Relaxed point defects in IrSeSn (Pbca)

Each is one defect in a periodic cell, named by the atoms that it adds and removes. Nearby atoms may have rearranged, and its site needn't be the most stable one. Unless it was free, the lattice is the bulk crystal's, which may come from another functional.

One Ir vacancy (Ir31Se32Sn32, charge -4, atomic moments summing to 0.9 μB), relaxed in r2SCAN:
95
Lattice="0 12.765 0 -11.8586 6.3825 0 0 6.3825 12.7372" pbc="T T T"
Sn -3.716 13.609 0.029
Sn -2.151 4.036 0.069
Sn -3.689 7.24 0.076
Sn -2.163 10.397 0.075
Ir -10.565 6.353 0.697
Ir -7.222 9.602 0.703
Ir -7.143 15.969 0.724
Se -5.046 4.065 1.579
Se -0.597 7.186 1.639
Se -6.749 7.273 1.58
Se -10.986 10.437 1.642
Se -5.055 10.464 1.572
Se -6.695 13.612 1.617
Se -0.806 13.609 1.585
Se -11.012 16.791 1.572
Ir -4.457 12.726 2.373
Ir -1.249 3.16 2.478
Ir -4.653 6.379 2.473
Ir -1.252 9.53 2.489
Sn -9.68 7.216 3.109
Sn -8.17 10.436 3.099
Sn -9.848 13.652 3.121
Sn -8.118 16.805 3.095
Sn -2.123 5.593 3.19
Sn -3.741 8.753 3.241
Sn -2.142 11.898 3.249
Sn -3.717 15.101 3.221
Ir -7.207 6.418 3.878
Ir -10.607 9.553 3.917
Ir -7.46 12.814 3.925
Ir -10.63 16.011 3.896
Se -5.203 11.971 4.698
Se -5.098 5.521 4.755
Se -6.782 8.738 4.761
Se -0.866 8.722 4.793
Se -11.079 11.883 4.798
Se -6.836 15.087 4.762
Se -0.862 15.092 4.792
Se -11.041 18.308 4.786
Ir -4.685 9.614 5.639
Ir -4.686 15.96 5.625
Ir -1.304 6.404 5.672
Ir -1.29 12.79 5.676
Sn -9.683 8.722 6.323
Sn -8.152 11.912 6.297
Sn -9.7 15.106 6.299
Sn -8.117 18.32 6.296
Sn -3.769 7.24 6.416
Sn -2.216 10.428 6.448
Sn -3.809 13.568 6.387
Sn -2.213 16.792 6.445
Ir -7.211 9.561 7.075
Ir -10.618 12.723 7.096
Ir -7.215 15.944 7.07
Ir -10.604 19.119 7.089
Se -5.102 10.433 7.947
Se -6.777 13.621 7.948
Se -5.093 16.806 7.944
Se -6.759 20 7.934
Se -0.851 7.228 7.975
Se -11.032 10.409 7.99
Se -0.855 13.613 7.973
Se -11.033 16.806 7.96
Ir -1.281 9.545 8.837
Ir -4.669 12.736 8.833
Ir -4.608 19.117 8.795
Ir -1.289 15.919 8.854
Sn -8.109 10.405 9.486
Sn -9.678 13.599 9.482
Sn -8.12 16.813 9.473
Sn -9.734 19.921 9.542
Sn -3.74 8.723 9.605
Sn -3.75 15.098 9.623
Sn -2.19 18.291 9.633
Sn -2.163 11.915 9.658
Ir -7.199 12.791 10.248
Ir -10.579 15.962 10.237
Ir -7.244 19.208 10.229
Ir -10.563 22.323 10.294
Se -0.81 8.709 11.141
Se -10.999 11.878 11.143
Se -5.085 11.923 11.145
Se -6.762 15.118 11.136
Se -5.118 18.305 11.142
Se -6.749 21.504 11.137
Se -0.825 15.052 11.174
Se -10.908 18.247 11.307
Ir -4.618 9.601 11.997
Ir -1.328 12.769 11.996
Ir -4.656 15.973 12.02
Ir -1.237 19.158 12.015
Sn -8.092 18.391 12.604
Sn -8.089 11.924 12.661
Sn -9.691 15.143 12.686
Sn -9.551 21.418 12.721

One Se vacancy (Ir32Se31Sn32, charge -2), relaxed in r2SCAN:
95
Lattice="0 12.765 0 -11.8586 6.3825 0 0 6.3825 12.7372" pbc="T T T"
Sn -2.175 4.046 0.087
Sn -3.743 7.227 0.078
Sn -2.174 10.42 0.069
Sn -3.749 13.609 0.075
Ir -10.573 6.351 0.709
Ir -7.192 9.542 0.699
Ir -10.587 12.742 0.716
Ir -7.193 15.929 0.702
Se -5.081 4.044 1.597
Se -6.746 7.226 1.58
Se -0.844 7.242 1.588
Se -11.025 10.438 1.599
Se -5.089 10.422 1.6
Se -6.766 13.616 1.587
Se -0.831 13.606 1.599
Se -11.017 16.801 1.59
Ir -1.26 3.165 2.477
Ir -4.636 6.343 2.477
Ir -1.268 9.55 2.477
Ir -4.65 12.739 2.476
Sn -9.658 7.189 3.104
Sn -8.132 10.4 3.102
Sn -9.687 13.587 3.133
Sn -8.106 16.785 3.112
Sn -2.087 5.539 3.313
Sn -3.735 8.712 3.266
Sn -2.185 11.918 3.259
Sn -3.733 15.113 3.261
Ir -10.587 9.527 3.828
Ir -7.2 6.404 3.888
Ir -7.222 12.777 3.871
Ir -10.592 15.964 3.913
Se -5.089 5.517 4.772
Se -6.754 8.716 4.758
Se -0.853 8.684 4.782
Se -5.124 11.923 4.785
Se -6.77 15.089 4.777
Se -0.819 15.111 4.783
Se -11.025 18.277 4.782
Ir -1.407 6.47 5.656
Ir -4.667 9.609 5.659
Ir -1.272 12.785 5.663
Ir -4.659 15.972 5.658
Sn -8.252 11.875 6.216
Sn -9.688 8.746 6.271
Sn -9.68 15.073 6.316
Sn -8.104 18.298 6.297
Sn -2.176 10.409 6.446
Sn -3.749 13.61 6.444
Sn -2.169 16.846 6.44
Sn -3.773 7.24 6.458
Ir -7.203 9.548 7.045
Ir -7.191 15.925 7.071
Ir -10.589 19.127 7.07
Ir -10.514 12.753 7.186
Se -0.815 7.223 7.95
Se -11.012 10.467 7.915
Se -6.773 13.589 7.925
Se -5.106 10.434 7.957
Se -0.833 13.633 7.957
Se -11.022 16.815 7.966
Se -5.087 16.806 7.959
Se -6.765 20.005 7.955
Ir -4.659 12.748 8.847
Ir -1.267 15.943 8.827
Ir -1.266 9.567 8.864
Ir -4.669 19.118 8.859
Sn -8.12 10.43 9.445
Sn -9.673 13.623 9.498
Sn -8.107 16.801 9.467
Sn -9.677 20.007 9.471
Sn -3.741 8.733 9.621
Sn -2.181 11.928 9.623
Sn -3.731 15.119 9.622
Sn -2.155 18.333 9.597
Ir -7.191 12.794 10.254
Ir -10.585 15.993 10.271
Ir -7.208 19.173 10.262
Ir -10.582 22.367 10.267
Se -11.025 11.912 11.147
Se -5.09 11.912 11.145
Se -6.753 15.101 11.132
Se -0.828 15.112 11.145
Se -11.02 18.304 11.149
Se -5.095 18.292 11.147
Se -6.756 21.492 11.131
Se -0.837 8.724 11.153
Ir -4.653 9.6 12.032
Ir -1.267 12.8 12.027
Ir -4.654 15.983 12.032
Ir -1.276 19.177 12.03
Sn -8.099 11.919 12.653
Sn -9.671 15.11 12.662
Sn -8.108 18.299 12.663
Sn -9.674 21.495 12.661

One Se vacancy (Ir32Se31Sn32, charge +1, atomic moments summing to 0.8 μB), loosely relaxed in r2SCAN:
95
Lattice="0 12.765 0 -11.8586 6.3825 0 0 6.3825 12.7372" pbc="T T T"
Sn -2.183 4.05 0.094
Sn -3.747 7.229 0.072
Sn -2.178 10.423 0.072
Sn -3.75 13.614 0.078
Ir -10.591 6.366 0.703
Ir -7.192 9.543 0.699
Ir -10.581 12.753 0.715
Ir -7.2 15.922 0.705
Se -5.095 4.041 1.599
Se -6.749 7.236 1.581
Se -0.838 7.249 1.593
Se -11.02 10.441 1.598
Se -5.096 10.425 1.598
Se -6.753 13.609 1.578
Se -0.843 13.63 1.594
Se -11.028 16.811 1.586
Ir -1.253 3.181 2.505
Ir -4.655 6.347 2.478
Ir -1.26 9.548 2.48
Ir -4.666 12.733 2.486
Sn -9.591 13.677 3.016
Sn -9.649 7.156 3.1
Sn -8.138 10.387 3.1
Sn -8.087 16.79 3.119
Sn -2.17 5.567 3.289
Sn -3.741 8.726 3.256
Sn -2.188 11.915 3.27
Sn -3.738 15.11 3.265
Ir -10.596 9.487 3.804
Ir -7.191 6.41 3.891
Ir -7.226 12.768 3.884
Ir -10.577 15.956 3.892
Se -5.09 5.517 4.78
Se -6.762 8.72 4.764
Se -0.832 8.672 4.769
Se -5.113 11.903 4.783
Se -6.761 15.085 4.78
Se -0.815 15.094 4.791
Se -11.023 18.268 4.784
Ir -1.37 6.448 5.665
Ir -4.662 9.599 5.66
Ir -1.267 12.776 5.667
Ir -4.656 15.972 5.662
Sn -9.678 8.727 6.255
Sn -8.191 11.889 6.269
Sn -9.669 15.089 6.321
Sn -8.101 18.3 6.3
Sn -2.179 10.404 6.449
Sn -3.746 13.602 6.445
Sn -3.785 7.232 6.472
Sn -2.186 16.827 6.453
Ir -7.195 9.541 7.057
Ir -7.191 15.924 7.071
Ir -10.59 19.12 7.069
Ir -10.538 12.763 7.17
Se -11.038 10.456 7.899
Se -6.764 13.595 7.932
Se -0.824 7.238 7.974
Se -5.103 10.427 7.961
Se -0.828 13.624 7.962
Se -11.032 16.818 7.959
Se -5.093 16.8 7.967
Se -6.762 20 7.956
Ir -1.259 15.936 8.842
Ir -1.274 9.557 8.862
Ir -4.662 12.736 8.85
Ir -4.656 19.111 8.853
Sn -8.114 10.423 9.453
Sn -9.667 13.639 9.523
Sn -8.106 16.804 9.47
Sn -9.672 20.004 9.465
Sn -3.75 8.731 9.631
Sn -2.18 11.926 9.63
Sn -3.744 15.11 9.628
Sn -2.16 18.317 9.618
Ir -7.196 12.792 10.247
Ir -10.59 22.376 10.236
Ir -10.599 15.999 10.258
Ir -7.19 19.176 10.252
Se -11.034 11.914 11.135
Se -5.095 11.911 11.148
Se -6.754 15.104 11.133
Se -0.836 15.11 11.138
Se -11.022 18.306 11.147
Se -5.086 18.292 11.149
Se -6.761 21.488 11.133
Se -0.843 8.74 11.158
Ir -4.667 9.603 12.039
Ir -1.264 12.8 12.039
Ir -4.657 15.986 12.032
Ir -1.261 19.187 12.048
Sn -8.103 18.297 12.649
Sn -9.683 21.512 12.633
Sn -8.105 11.918 12.651
Sn -9.674 15.121 12.657

One interstitial Sn atom (Ir32Se32Sn33, charge +2), loosely relaxed in r2SCAN:
97
Lattice="0 12.765 0 -11.8586 6.3825 0 0 6.3825 12.7372" pbc="T T T"
Sn -2.214 4.017 0.093
Sn -3.77 7.224 0.068
Sn -2.19 10.406 0.082
Sn -3.769 13.609 0.082
Ir -10.625 6.319 0.643
Ir -7.204 9.55 0.642
Ir -10.599 12.719 0.718
Ir -7.212 15.928 0.717
Se -6.781 7.206 1.521
Se -11.049 10.404 1.541
Se -5.111 4.035 1.611
Se -0.839 7.228 1.605
Se -5.074 10.425 1.574
Se -6.759 13.63 1.593
Se -0.874 13.611 1.574
Se -11.032 16.798 1.565
Ir -1.274 3.152 2.484
Ir -4.683 6.337 2.471
Ir -1.233 9.543 2.472
Ir -4.667 12.734 2.487
Sn -8.135 10.585 2.903
Sn -9.806 7.121 2.967
Sn -9.695 13.626 3.117
Sn -8.131 16.806 3.118
Sn -3.642 8.702 3.248
Sn -2.194 5.523 3.261
Sn -2.178 11.915 3.273
Sn -3.74 15.105 3.274
Ir -10.557 9.582 3.77
Ir -7.257 6.477 3.873
Ir -7.202 12.823 3.893
Ir -10.594 16.002 3.885
Se -6.305 8.86 4.122
Se -5.135 5.547 4.776
Se -0.832 8.732 4.786
Se -11.026 11.906 4.753
Se -5.083 11.928 4.793
Se -6.769 15.115 4.769
Se -0.755 15.107 4.809
Se -11.032 18.297 4.816
Sn -8.572 8.572 5.121
Ir -1.274 6.413 5.649
Ir -4.587 9.626 5.67
Ir -1.259 12.798 5.693
Ir -4.68 15.992 5.664
Sn -8.125 11.935 6.313
Sn -9.674 15.137 6.272
Sn -8.134 18.286 6.344
Sn -3.76 7.248 6.444
Sn -2.206 16.8 6.408
Sn -2.188 10.435 6.468
Sn -3.761 13.614 6.456
Ir -10.611 12.796 7.043
Ir -7.205 15.928 7.07
Ir -7.295 9.561 7.24
Ir -10.636 19.061 7.194
Sn -9.791 21.483 7.512
Se -0.883 7.264 7.948
Se -5.149 10.419 7.978
Se -11.256 10.657 8.035
Se -6.777 13.626 7.954
Se -0.913 13.586 8.004
Se -11.055 16.769 7.965
Se -5.107 16.815 7.961
Se -6.766 19.999 7.98
Ir -4.682 19.12 8.849
Ir -1.299 9.54 8.863
Ir -4.698 12.742 8.857
Ir -1.342 15.926 8.881
Sn -9.683 13.615 9.454
Sn -8.117 16.768 9.477
Sn -3.79 8.74 9.624
Sn -8.105 10.441 9.609
Sn -2.242 11.896 9.647
Sn -3.797 15.101 9.626
Sn -2.232 18.315 9.64
Sn -9.708 19.788 9.748
Ir -7.214 12.805 10.266
Ir -10.612 15.951 10.256
Ir -7.197 19.144 10.279
Ir -10.602 22.33 10.256
Se -0.869 8.697 11.148
Se -11.054 11.892 11.113
Se -6.762 15.094 11.111
Se -5.113 11.91 11.153
Se -0.874 15.076 11.153
Se -11.11 18.185 11.217
Se -5.091 18.283 11.15
Se -6.768 21.463 11.167
Ir -4.684 9.601 12.043
Ir -1.304 12.777 12.048
Ir -4.675 15.981 12.022
Ir -1.288 19.158 12.027
Sn -9.681 15.081 12.621
Sn -8.129 11.904 12.652
Sn -8.106 18.313 12.661
Sn -9.685 21.477 12.687

One interstitial Sn atom (Ir32Se32Sn33, charge +4), relaxed in r2SCAN:
97
Lattice="0 12.765 0 -11.8586 6.3825 0 0 6.3825 12.7372" pbc="T T T"
Sn -2.201 4.03 0.071
Sn -3.76 7.233 0.091
Sn -2.186 10.418 0.061
Sn -3.755 13.615 0.079
Ir -10.628 6.315 0.577
Ir -7.197 9.544 0.697
Ir -10.597 12.728 0.707
Ir -7.202 15.942 0.715
Se -11.049 10.42 1.523
Se -0.875 13.618 1.536
Se -11.056 16.79 1.539
Se -5.107 4.057 1.607
Se -0.846 7.234 1.594
Se -6.779 7.253 1.59
Se -5.095 10.435 1.6
Se -6.756 13.637 1.593
Ir -1.276 3.16 2.458
Ir -4.703 6.363 2.499
Ir -1.268 9.544 2.47
Ir -4.662 12.745 2.482
Sn -9.764 7.155 2.793
Sn -8.116 10.499 3.031
Sn -9.685 13.611 3.105
Sn -8.124 16.818 3.121
Sn -2.195 5.536 3.243
Sn -3.733 8.731 3.246
Sn -2.185 11.923 3.24
Sn -3.748 15.119 3.26
Ir -10.568 9.565 3.749
Ir -7.274 6.496 3.939
Ir -7.192 12.817 3.888
Ir -10.6 15.997 3.859
Se -6.635 8.853 4.698
Se -11.024 11.893 4.733
Se -11.062 18.285 4.729
Se -5.125 5.553 4.786
Se -0.839 8.724 4.76
Se -5.082 11.945 4.788
Se -6.756 15.113 4.763
Se -0.795 15.124 4.762
Sn -9.178 8.039 5.307
Ir -1.265 6.419 5.631
Ir -4.628 9.634 5.697
Ir -1.239 12.817 5.657
Ir -4.669 15.996 5.665
Sn -9.657 15.144 6.244
Sn -8.125 11.934 6.276
Sn -3.732 7.241 6.447
Sn -2.153 10.444 6.43
Sn -2.202 16.815 6.389
Sn -8.039 18.222 6.385
Sn -3.743 13.628 6.451
Ir -10.6 12.807 7.019
Ir -7.213 9.552 7.105
Ir -7.171 15.891 7.084
Ir -10.52 19.165 7.075
Sn -9.643 21.612 7.794
Se -0.858 7.29 7.924
Se -6.759 13.609 7.949
Se -0.856 13.628 7.946
Se -11.012 16.839 7.941
Se -5.092 10.444 7.976
Se -11.288 10.684 7.983
Se -5.076 16.798 7.973
Se -6.721 19.982 7.976
Ir -1.262 9.576 8.825
Ir -4.668 12.74 8.852
Ir -1.32 15.929 8.866
Ir -4.653 19.116 8.854
Sn -9.654 13.634 9.422
Sn -8.081 16.752 9.493
Sn -3.745 8.735 9.636
Sn -7.999 10.47 9.63
Sn -2.196 11.927 9.619
Sn -3.771 15.102 9.645
Sn -2.208 18.321 9.622
Sn -9.676 19.746 9.802
Ir -10.599 15.97 10.222
Ir -10.558 22.34 10.246
Ir -7.175 12.83 10.273
Ir -7.172 19.138 10.283
Se -0.853 8.709 11.111
Se -11.031 11.899 11.061
Se -6.751 15.1 11.15
Se -0.853 15.089 11.136
Se -5.077 11.924 11.16
Se -11.123 18.18 11.216
Se -5.07 18.278 11.156
Se -6.741 21.454 11.173
Ir -4.668 9.611 12.041
Ir -1.292 12.794 12.038
Ir -4.667 15.983 12.044
Ir -1.269 19.166 11.993
Sn -9.676 15.105 12.588
Sn -8.104 11.924 12.659
Sn -8.094 18.306 12.694
Sn -9.67 21.483 12.693

One interstitial Sn atom (Ir32Se32Sn33, charge -2), loosely relaxed in r2SCAN:
97
Lattice="0 12.765 0 -11.8586 6.3825 0 0 6.3825 12.7372" pbc="T T T"
Sn -2.169 4.057 0.046
Sn -3.635 7.27 0.026
Sn -2.117 10.444 0.038
Sn -3.722 13.597 0.062
Ir -10.577 6.357 0.564
Ir -10.599 12.718 0.684
Ir -7.204 15.912 0.693
Ir -7.504 9.452 0.803
Se -6.382 7.146 0.997
Se -5.215 10.359 1.48
Se -5.076 4.039 1.582
Se -0.836 7.22 1.571
Se -11.067 10.407 1.62
Se -6.796 13.606 1.564
Se -0.778 13.607 1.588
Se -11.03 16.809 1.57
Sn -8.717 7.423 2.027
Ir -4.554 6.343 2.433
Ir -1.271 9.539 2.44
Ir -4.714 12.716 2.419
Ir -1.293 3.164 2.472
Sn -9.696 13.575 3.073
Sn -8.146 16.784 3.119
Sn -3.799 8.757 3.175
Sn -8.194 10.417 3.174
Sn -2.26 11.897 3.17
Sn -3.785 15.077 3.242
Sn -2.189 5.526 3.252
Ir -7.245 12.773 3.865
Ir -10.602 15.907 3.856
Ir -7.322 6.379 4.042
Ir -10.666 9.604 4.031
Sn -9.833 19.923 4.469
Se -0.89 8.685 4.735
Se -5.145 11.892 4.721
Se -6.784 15.085 4.743
Se -5.151 5.554 4.753
Se -6.793 8.709 4.789
Se -11.061 11.916 4.769
Se -0.994 15.074 4.769
Se -11.343 18.048 4.957
Ir -1.599 12.802 5.533
Ir -4.695 9.584 5.626
Ir -4.719 15.991 5.639
Ir -1.295 6.403 5.653
Sn -9.65 15.117 6.249
Sn -8.098 11.949 6.287
Sn -3.776 7.218 6.395
Sn -2.264 10.422 6.4
Sn -3.867 13.633 6.409
Sn -2.234 16.796 6.429
Sn -8.008 18.254 6.442
Sn -9.657 8.937 6.587
Ir -10.581 12.775 7.047
Ir -7.163 9.58 7.094
Ir -7.168 15.896 7.077
Ir -10.35 19.158 7.161
Se -0.782 13.601 7.844
Se -0.841 7.273 7.925
Se -5.058 10.436 7.945
Se -6.739 13.615 7.935
Se -5.065 16.81 7.945
Se -10.958 16.861 7.912
Se -11.069 10.542 8.017
Se -6.704 20.018 7.994
Ir -1.256 9.598 8.774
Ir -4.652 12.738 8.82
Ir -1.253 15.936 8.803
Ir -4.619 19.137 8.833
Sn -9.643 13.644 9.423
Sn -8.064 10.414 9.482
Sn -2.12 11.99 9.545
Sn -8.051 16.771 9.505
Sn -9.595 20.009 9.522
Sn -3.716 8.746 9.608
Sn -3.698 15.092 9.572
Sn -2.164 18.3 9.61
Ir -7.189 12.786 10.204
Ir -10.602 16.011 10.17
Ir -7.152 19.15 10.297
Ir -10.539 22.374 10.256
Se -0.855 8.75 11.077
Se -11.023 11.93 11.059
Se -5.055 11.921 11.113
Se -0.785 15.102 11.104
Se -10.993 18.303 11.097
Se -5.003 18.266 11.126
Se -6.724 21.46 11.142
Se -6.713 15.182 11.158
Ir -4.419 16.01 11.89
Ir -4.642 9.6 12.018
Ir -1.211 12.792 11.983
Ir -1.237 19.2 11.996
Sn -8.115 11.802 12.489
Sn -9.841 15.188 12.498
Sn -8.145 18.273 12.677
Sn -9.686 21.477 12.665

One interstitial Sn atom (Ir32Se32Sn33, charge -4), loosely relaxed in r2SCAN:
97
Lattice="0 12.765 0 -11.8586 6.3825 0 0 6.3825 12.7372" pbc="T T T"
Sn -2.163 4.054 0.042
Sn -3.635 7.267 0.006
Sn -2.118 10.444 0.034
Sn -3.716 13.597 0.058
Ir -10.55 6.348 0.552
Ir -10.586 12.723 0.68
Ir -7.202 15.916 0.704
Ir -7.5 9.483 0.799
Se -6.383 7.147 1.07
Se -5.207 10.359 1.479
Se -5.049 4.036 1.579
Se -0.82 7.226 1.562
Se -11.057 10.402 1.617
Se -6.794 13.608 1.569
Se -0.756 13.592 1.602
Se -11.015 16.817 1.568
Sn -8.733 7.457 2.053
Ir -4.453 6.33 2.384
Ir -1.262 9.546 2.429
Ir -4.711 12.715 2.417
Ir -1.284 3.158 2.468
Sn -9.691 13.574 3.075
Sn -8.149 16.797 3.137
Sn -2.147 5.519 3.246
Sn -3.776 8.748 3.163
Sn -8.192 10.41 3.183
Sn -2.254 11.9 3.163
Sn -3.777 15.076 3.235
Ir -7.247 12.767 3.873
Ir -10.593 15.901 3.854
Ir -10.676 9.606 4.027
Ir -7.39 6.367 4.118
Sn -9.873 19.918 4.469
Se -5.157 5.565 4.696
Se -0.889 8.688 4.734
Se -5.142 11.879 4.713
Se -6.783 15.085 4.741
Se -6.814 8.69 4.792
Se -11.059 11.914 4.772
Se -0.999 15.078 4.769
Se -11.357 18.028 4.986
Ir -1.609 12.802 5.533
Ir -4.662 9.576 5.587
Ir -4.713 15.997 5.625
Ir -1.293 6.402 5.655
Sn -8.104 11.942 6.291
Sn -9.65 15.121 6.253
Sn -3.791 7.206 6.366
Sn -2.278 10.42 6.401
Sn -3.877 13.635 6.402
Sn -2.241 16.803 6.427
Sn -8.038 18.251 6.477
Sn -9.663 8.924 6.59
Ir -10.585 12.78 7.05
Ir -7.196 9.588 7.123
Ir -7.167 15.897 7.078
Ir -10.368 19.153 7.197
Se -0.795 13.604 7.845
Se -0.851 7.276 7.925
Se -5.061 10.43 7.931
Se -6.747 13.612 7.931
Se -5.069 16.817 7.935
Se -10.976 16.856 7.905
Se -11.069 10.542 8.019
Se -6.72 20.029 7.997
Ir -1.281 9.596 8.767
Ir -4.654 12.741 8.81
Ir -1.263 15.942 8.802
Ir -4.628 19.14 8.82
Sn -9.642 13.639 9.427
Sn -8.062 10.421 9.495
Sn -2.131 11.989 9.542
Sn -8.049 16.767 9.509
Sn -9.595 20.012 9.537
Sn -3.725 8.75 9.596
Sn -3.705 15.093 9.562
Sn -2.175 18.305 9.606
Ir -7.189 12.79 10.211
Ir -10.587 16.009 10.171
Ir -7.155 19.151 10.301
Ir -10.532 22.377 10.263
Se -0.859 8.745 11.076
Se -11.028 11.933 11.061
Se -5.054 11.921 11.109
Se -0.781 15.104 11.102
Se -10.989 18.296 11.095
Se -5.006 18.271 11.12
Se -6.709 15.177 11.159
Se -6.722 21.465 11.151
Ir -4.418 16.01 11.883
Ir -4.634 9.594 12.014
Ir -1.207 12.793 11.977
Ir -1.262 19.193 11.976
Sn -8.088 11.821 12.51
Sn -9.824 15.181 12.488
Sn -8.14 18.277 12.678
Sn -9.676 21.487 12.669

One interstitial Sn atom (Ir32Se32Sn33, charge +3, atomic moments summing to 0.9 μB), loosely relaxed in r2SCAN:
97
Lattice="0 12.765 0 -11.8586 6.3825 0 0 6.3825 12.7372" pbc="T T T"
Sn -2.202 4.027 0.073
Sn -3.763 7.233 0.085
Sn -2.184 10.416 0.068
Sn -3.755 13.618 0.074
Ir -10.625 6.324 0.594
Ir -7.191 9.542 0.693
Ir -10.593 12.726 0.709
Ir -7.197 15.939 0.711
Se -11.041 10.416 1.526
Se -0.873 13.619 1.543
Se -11.039 16.796 1.544
Se -5.103 4.056 1.605
Se -6.776 7.246 1.588
Se -0.84 7.234 1.594
Se -5.085 10.43 1.597
Se -6.754 13.633 1.594
Ir -1.272 3.163 2.459
Ir -4.693 6.362 2.488
Ir -1.248 9.543 2.465
Ir -4.659 12.746 2.477
Sn -9.762 7.142 2.841
Sn -8.099 10.481 3.036
Sn -9.676 13.608 3.107
Sn -8.112 16.814 3.119
Sn -2.192 5.537 3.243
Sn -3.709 8.725 3.241
Sn -2.179 11.919 3.246
Sn -3.742 15.118 3.258
Ir -10.564 9.565 3.752
Ir -7.269 6.482 3.932
Ir -7.187 12.805 3.893
Ir -10.582 15.997 3.861
Se -6.586 8.853 4.659
Se -11.019 11.895 4.735
Se -11.051 18.29 4.735
Se -5.121 5.553 4.78
Se -0.82 8.725 4.759
Se -5.057 11.931 4.781
Se -6.752 15.103 4.764
Se -0.784 15.125 4.767
Sn -9.087 8.134 5.332
Ir -1.26 6.418 5.63
Ir -4.525 9.638 5.647
Ir -1.231 12.823 5.659
Ir -4.668 15.994 5.662
Sn -8.143 11.921 6.276
Sn -9.658 15.146 6.251
Sn -3.723 7.249 6.435
Sn -2.134 10.45 6.431
Sn -3.744 13.62 6.449
Sn -2.202 16.815 6.39
Sn -8.053 18.228 6.369
Ir -10.605 12.814 7.022
Ir -7.324 9.527 7.124
Ir -7.177 15.893 7.08
Ir -10.529 19.169 7.07
Sn -9.729 21.6 7.813
Se -0.868 7.293 7.926
Se -6.765 13.602 7.944
Se -11.02 16.838 7.943
Se -5.131 10.426 7.957
Se -11.311 10.71 8.01
Se -0.868 13.631 7.951
Se -5.085 16.805 7.966
Se -6.747 19.984 7.972
Ir -1.265 9.574 8.833
Ir -4.676 12.745 8.849
Ir -4.664 19.127 8.843
Ir -1.342 15.935 8.875
Sn -9.656 13.629 9.427
Sn -8.085 16.75 9.491
Sn -3.769 8.759 9.608
Sn -8.014 10.463 9.61
Sn -2.209 11.923 9.618
Sn -3.785 15.101 9.636
Sn -2.223 18.33 9.627
Sn -9.679 19.744 9.811
Ir -10.599 15.965 10.227
Ir -7.184 12.823 10.272
Ir -7.177 19.136 10.284
Ir -10.573 22.342 10.269
Se -0.857 8.708 11.115
Se -11.033 11.901 11.078
Se -6.75 15.097 11.144
Se -0.864 15.087 11.143
Se -5.072 18.283 11.15
Se -5.082 11.922 11.153
Se -11.125 18.175 11.219
Se -6.744 21.459 11.166
Ir -4.667 9.611 12.036
Ir -1.297 12.791 12.038
Ir -4.666 15.985 12.037
Ir -1.273 19.167 11.998
Sn -9.671 15.102 12.597
Sn -8.105 11.923 12.66
Sn -8.092 18.302 12.696
Sn -9.667 21.482 12.697

One interstitial Sn atom (Ir32Se32Sn33, charge -1, atomic moments summing to 0.9 μB), loosely relaxed in r2SCAN:
97
Lattice="0 12.765 0 -11.8586 6.3825 0 0 6.3825 12.7372" pbc="T T T"
Sn -2.168 4.053 0.046
Sn -3.64 7.253 0.036
Sn -2.157 10.434 0.043
Sn -3.728 13.603 0.065
Ir -10.564 6.37 0.564
Ir -7.382 9.464 0.742
Ir -10.593 12.714 0.681
Ir -7.201 15.911 0.693
Se -6.368 7.122 0.989
Se -5.175 10.384 1.548
Se -5.072 4.036 1.585
Se -0.827 7.219 1.574
Se -11.045 10.406 1.612
Se -6.788 13.611 1.563
Se -0.771 13.608 1.586
Se -11.025 16.819 1.572
Sn -8.681 7.431 2.008
Ir -4.549 6.337 2.443
Ir -1.269 9.54 2.436
Ir -4.708 12.719 2.43
Ir -1.276 3.161 2.465
Sn -9.693 13.579 3.073
Sn -8.143 16.785 3.118
Sn -3.769 8.732 3.211
Sn -8.169 10.419 3.159
Sn -2.246 11.903 3.173
Sn -3.774 15.083 3.249
Sn -2.18 5.519 3.251
Ir -7.236 12.779 3.858
Ir -10.602 15.91 3.853
Ir -7.315 6.385 4.034
Ir -10.647 9.6 4.011
Sn -9.828 19.92 4.445
Se -0.884 8.685 4.736
Se -5.141 11.896 4.733
Se -6.781 15.087 4.746
Se -5.15 5.551 4.76
Se -6.782 8.712 4.782
Se -11.056 11.914 4.765
Se -0.978 15.079 4.767
Se -11.339 18.051 4.959
Ir -1.591 12.807 5.535
Ir -4.689 9.584 5.633
Ir -4.714 15.99 5.646
Ir -1.292 6.4 5.653
Sn -9.655 15.115 6.248
Sn -8.102 11.949 6.28
Sn -3.776 7.213 6.407
Sn -2.258 10.425 6.403
Sn -3.861 13.633 6.417
Sn -2.232 16.796 6.431
Sn -8.011 18.259 6.433
Sn -9.658 8.929 6.579
Ir -10.589 12.77 7.045
Ir -7.165 9.583 7.087
Ir -7.172 15.898 7.074
Ir -10.355 19.157 7.159
Se -0.846 7.268 7.925
Se -5.058 10.437 7.945
Se -6.743 13.613 7.925
Se -0.788 13.603 7.852
Se -10.965 16.859 7.911
Se -11.077 10.533 8.016
Se -5.074 16.807 7.953
Se -6.709 20.023 7.988
Ir -1.256 9.592 8.778
Ir -4.659 12.736 8.829
Ir -1.267 15.941 8.819
Ir -4.631 19.129 8.847
Sn -9.655 13.637 9.417
Sn -8.075 10.407 9.473
Sn -2.124 11.984 9.546
Sn -8.08 16.796 9.477
Sn -9.614 20.018 9.52
Sn -3.72 8.744 9.611
Sn -3.715 15.097 9.589
Sn -2.174 18.307 9.61
Ir -7.195 12.781 10.195
Ir -10.604 16.009 10.174
Ir -7.163 19.164 10.284
Ir -10.556 22.379 10.264
Se -0.858 8.743 11.081
Se -11.033 11.933 11.064
Se -5.061 11.916 11.115
Se -6.744 15.147 11.092
Se -0.805 15.107 11.115
Se -11.003 18.303 11.096
Se -5.045 18.277 11.142
Se -6.73 21.466 11.139
Ir -4.542 15.993 11.948
Ir -4.645 9.602 12.019
Ir -1.217 12.797 11.987
Ir -1.253 19.193 12
Sn -8.12 11.79 12.478
Sn -9.809 15.202 12.493
Sn -8.133 18.287 12.667
Sn -9.688 21.481 12.669
